Relaxed structures: Cmce Bi2TeO6(010) on Cm AlGa3N4(010) [wurtzite (11-20)]

2 cells of Bi2TeO6(010) on 1 of AlGa3N4(010), with [001] along [001]; the film is strained by +1.9% and −4.2% in the plane and +0.9% along its normal. The learned potential PET-MAD placed the film on the substrate, for up to three pairs of terminations. DFT then relaxed up to 6 Å on each side of the interface, with the rest of the substrate held and the rest of the film rigid, and the same atoms of each slab alone.

The interface (12 Al, 24 Bi, 36 Ga, 48 N, 72 O and 12 Te atoms), relaxed in r2SCAN+rVV10:
204
Lattice="5.4754 0 0 0.0009 10.2742 0 0 0 57.6" pbc="T T F"
N 0.877 0.645 7.038
N 2.756 3.216 7.146
N 0.904 5.853 7.08
N 2.712 8.364 7.094
Ga 1.083 2.449 7.302
Ga 2.538 5.029 7.287
Al 1.093 7.612 7.321
Ga 2.558 10.172 7.29
Ga 5.45 0.002 8.606
N 3.646 0.691 8.647
Al 3.665 2.589 8.639
Ga 5.462 5.155 8.607
N 3.65 5.781 8.648
Ga 3.67 7.72 8.618
N 5.436 3.203 8.657
N 0.036 8.324 8.671
N 0.9 0.633 10.227
N 2.783 3.173 10.245
N 0.909 5.814 10.232
N 2.714 8.336 10.24
Ga 2.737 0.014 10.264
Ga 0.919 2.582 10.264
Ga 2.731 5.136 10.258
Al 0.922 7.716 10.264
N 3.658 0.689 11.82
Al 3.653 2.587 11.82
N 5.441 3.205 11.82
Ga 0.01 5.158 11.82
N 3.652 5.774 11.82
Ga 3.652 7.718 11.82
N 0.042 8.312 11.82
Ga 0.001 10.273 11.82
Ga 2.747 0.021 13.401
N 0.914 0.637 13.401
Ga 0.914 2.581 13.401
N 2.779 3.175 13.401
Ga 2.738 5.136 13.401
N 0.921 5.827 13.401
Al 0.916 7.724 13.401
N 2.704 8.342 13.401
N 3.658 0.689 14.982
Al 3.653 2.587 14.982
N 5.441 3.205 14.982
Ga 0.01 5.158 14.982
N 3.652 5.774 14.982
Ga 3.652 7.718 14.982
N 0.042 8.312 14.982
Ga 0.001 10.273 14.982
Ga 2.747 0.021 16.563
N 0.914 0.637 16.563
Ga 0.914 2.581 16.563
N 2.779 3.175 16.563
Ga 2.738 5.136 16.563
N 0.921 5.827 16.563
Al 0.916 7.724 16.563
N 2.704 8.342 16.563
N 3.658 0.689 18.144
Al 3.653 2.587 18.144
N 5.441 3.205 18.144
Ga 0.01 5.158 18.144
N 3.652 5.774 18.144
Ga 3.652 7.718 18.144
N 0.042 8.312 18.144
Ga 0.001 10.273 18.144
Ga 2.75 0.024 19.729
N 0.92 0.642 19.712
Ga 0.911 2.584 19.728
N 2.771 3.18 19.712
Ga 2.744 5.138 19.733
N 0.927 5.825 19.716
Al 0.915 7.725 19.723
N 2.701 8.347 19.711
Ga 0.009 0.001 21.283
N 3.668 0.686 21.316
Al 3.643 2.587 21.283
N 5.431 3.209 21.311
Ga 0.018 5.158 21.287
N 3.661 5.777 21.324
Ga 3.643 7.721 21.281
N 0.027 8.316 21.3
N 0.948 0.652 22.839
N 2.738 3.184 22.829
N 0.955 5.83 22.848
N 2.668 8.355 22.833
Ga 2.772 0.028 22.926
Ga 0.883 2.588 22.916
Ga 2.765 5.137 22.932
Al 0.891 7.727 22.894
Al 3.576 2.576 24.386
Ga 0.056 5.127 24.38
Ga 3.6 7.692 24.364
N 5.41 8.344 24.443
Ga 0.042 10.261 24.373
N 3.74 0.709 24.509
N 5.344 3.22 24.494
N 3.736 5.789 24.527
O 1.175 0.64 25.735
O 2.504 3.194 25.674
O 1.192 5.776 25.744
O 2.483 8.375 25.72
Bi 0.644 2.552 26.611
Bi 0.65 7.696 26.612
Bi 3.03 10.269 26.646
Bi 3.025 5.102 26.666
O 2.706 2.005 27.924
O 1.034 4.515 27.939
O 2.699 7.111 27.925
O 1.039 9.65 27.94
O 4.898 1.057 29.236
O 4.899 6.192 29.237
O 4.32 3.633 29.308
O 4.317 8.767 29.303
Te 3.233 2.059 29.728
Te 0.513 4.637 29.74
Te 3.233 7.194 29.727
Te 0.512 9.775 29.738
O 2.163 0.486 30.139
O 2.165 5.62 30.144
O 1.591 3.064 30.198
O 1.591 8.201 30.194
O 3.635 2.061 31.556
O 0.13 4.755 31.573
O 3.636 7.198 31.556
O 0.13 9.892 31.573
Bi 0.433 2.056 32.607
Bi 3.296 4.61 32.596
Bi 0.434 7.194 32.607
Bi 3.297 9.748 32.596
O 1.874 0.764 33.912
O 4.594 0.76 33.891
O 1.879 3.329 33.923
O 4.593 3.328 33.882
O 1.874 5.901 33.912
O 4.594 5.897 33.891
O 1.879 8.466 33.923
O 4.593 8.465 33.882
Bi 3.171 2.047 35.214
Bi 0.558 4.603 35.197
Bi 3.171 7.184 35.214
Bi 0.558 9.74 35.197
O 0.855 1.897 36.235
O 2.829 4.606 36.239
O 0.855 7.034 36.235
O 2.83 9.743 36.239
O 4.864 3.595 37.641
O 4.864 8.732 37.641
O 4.311 1.048 37.733
O 4.311 6.186 37.733
Te 0.492 2.04 38.066
Te 3.228 4.609 38.059
Te 0.492 7.177 38.066
Te 3.228 9.746 38.059
O 2.145 3.036 38.401
O 2.145 8.173 38.401
O 1.592 0.481 38.5
O 1.593 5.619 38.5
O 0.129 2.186 39.895
O 3.636 4.63 39.877
O 0.13 7.323 39.895
O 3.636 9.767 39.877
Bi 3.296 2.042 40.917
Bi 0.433 4.625 40.928
Bi 3.296 7.179 40.917
Bi 0.434 9.762 40.928
O 1.878 0.76 42.244
O 4.593 0.759 42.203
O 1.874 3.333 42.233
O 4.594 3.329 42.212
O 1.879 5.897 42.244
O 4.593 5.896 42.203
O 1.874 8.47 42.233
O 4.594 8.466 42.212
Bi 0.558 2.034 43.518
Bi 3.171 4.615 43.535
Bi 0.558 7.171 43.518
Bi 3.171 9.752 43.535
O 2.829 2.038 44.56
O 0.855 4.466 44.556
O 2.829 7.175 44.56
O 0.855 9.603 44.556
O 4.881 1.045 45.925
O 4.882 6.182 45.925
O 4.279 3.628 45.982
O 4.28 8.765 45.982
Te 3.226 2.042 46.402
Te 0.469 4.597 46.398
Te 3.226 7.179 46.402
Te 0.469 9.734 46.398
O 2.152 0.453 46.846
O 2.152 5.59 46.846
O 1.547 3.026 46.91
O 1.548 8.163 46.91
O 3.783 2.113 48.218
O 5.401 4.721 48.216
O 3.784 7.25 48.218
O 5.401 9.858 48.216
Bi 0.171 1.86 49.508
Bi 3.533 4.44 49.481
Bi 0.171 6.997 49.508
Bi 3.533 9.577 49.481
O 4.158 0.923 50.562
O 5.001 3.495 50.553
O 4.159 6.06 50.562
O 5.001 8.632 50.553

The strained slab of Cmce Bi2TeO6(010) alone (24 Bi, 72 O and 12 Te atoms), relaxed in r2SCAN+rVV10:
108
Lattice="5.4754 0 0 0.0009 10.2742 0 0 0 38.4" pbc="T T F"
O 1.432 0.652 6.75
O 2.293 3.225 6.735
O 1.435 5.789 6.75
O 2.292 8.362 6.735
Bi 0.788 2.312 7.76
Bi 2.929 4.868 7.783
Bi 0.788 7.448 7.761
Bi 2.928 10.006 7.782
O 2.662 1.991 9.072
O 1.072 4.52 9.078
O 2.663 7.128 9.072
O 1.073 9.656 9.078
O 4.904 1.072 10.374
O 4.316 3.648 10.438
O 4.904 6.21 10.373
O 4.317 8.785 10.438
Te 3.23 2.071 10.87
Te 0.517 4.652 10.88
Te 3.231 7.209 10.87
Te 0.519 9.789 10.88
O 2.165 0.502 11.3
O 2.166 5.64 11.299
O 1.591 3.085 11.352
O 1.591 8.221 11.352
O 3.637 2.08 12.697
O 0.131 4.774 12.714
O 3.637 7.218 12.697
O 0.131 9.911 12.714
Bi 0.434 2.076 13.748
Bi 3.297 4.63 13.737
Bi 0.435 7.213 13.748
Bi 3.298 9.767 13.737
O 4.595 0.779 15.032
O 4.594 3.347 15.023
O 4.595 5.917 15.032
O 4.595 8.484 15.023
O 1.875 0.784 15.053
O 1.88 3.348 15.064
O 1.875 5.921 15.053
O 1.88 8.485 15.064
Bi 0.559 4.622 16.338
Bi 0.56 9.759 16.338
Bi 3.172 2.066 16.355
Bi 3.172 7.204 16.355
O 0.856 1.917 17.376
O 2.83 4.626 17.38
O 0.856 7.054 17.376
O 2.831 9.763 17.38
O 4.865 3.615 18.781
O 4.865 8.752 18.781
O 4.312 1.068 18.874
O 4.312 6.205 18.874
Te 0.493 2.059 19.207
Te 3.229 4.628 19.2
Te 0.493 7.196 19.207
Te 3.229 9.766 19.2
O 2.146 3.055 19.541
O 2.147 8.192 19.541
O 1.593 0.501 19.641
O 1.594 5.638 19.641
O 0.131 2.206 21.036
O 3.637 4.649 21.018
O 0.131 7.343 21.036
O 3.637 9.786 21.018
Bi 3.297 2.061 22.058
Bi 0.435 4.644 22.069
Bi 3.298 7.198 22.058
Bi 0.435 9.782 22.069
O 4.594 0.778 23.344
O 4.594 5.916 23.344
O 1.88 0.78 23.385
O 4.595 3.348 23.353
O 1.875 3.352 23.374
O 1.88 5.917 23.385
O 1.876 8.489 23.374
O 4.595 8.485 23.353
Bi 0.559 2.054 24.659
Bi 3.172 4.635 24.676
Bi 0.559 7.191 24.659
Bi 3.172 9.772 24.676
O 2.83 2.057 25.701
O 0.856 4.485 25.697
O 2.831 7.194 25.701
O 0.857 9.622 25.697
O 4.883 1.064 27.066
O 4.28 3.648 27.123
O 4.883 6.201 27.066
O 4.281 8.785 27.123
Te 3.227 2.062 27.543
Te 0.47 4.617 27.539
Te 3.227 7.199 27.543
Te 0.47 9.754 27.539
O 2.153 0.472 27.987
O 2.154 5.609 27.987
O 1.548 3.045 28.051
O 1.549 8.182 28.051
O 3.785 2.133 29.358
O 5.402 4.74 29.356
O 3.785 7.27 29.358
O 5.402 9.877 29.356
Bi 0.172 1.879 30.649
Bi 3.534 4.46 30.622
Bi 0.172 7.017 30.649
Bi 3.534 9.597 30.622
O 4.159 0.942 31.703
O 5.002 3.514 31.694
O 4.16 6.08 31.703
O 5.002 8.651 31.694
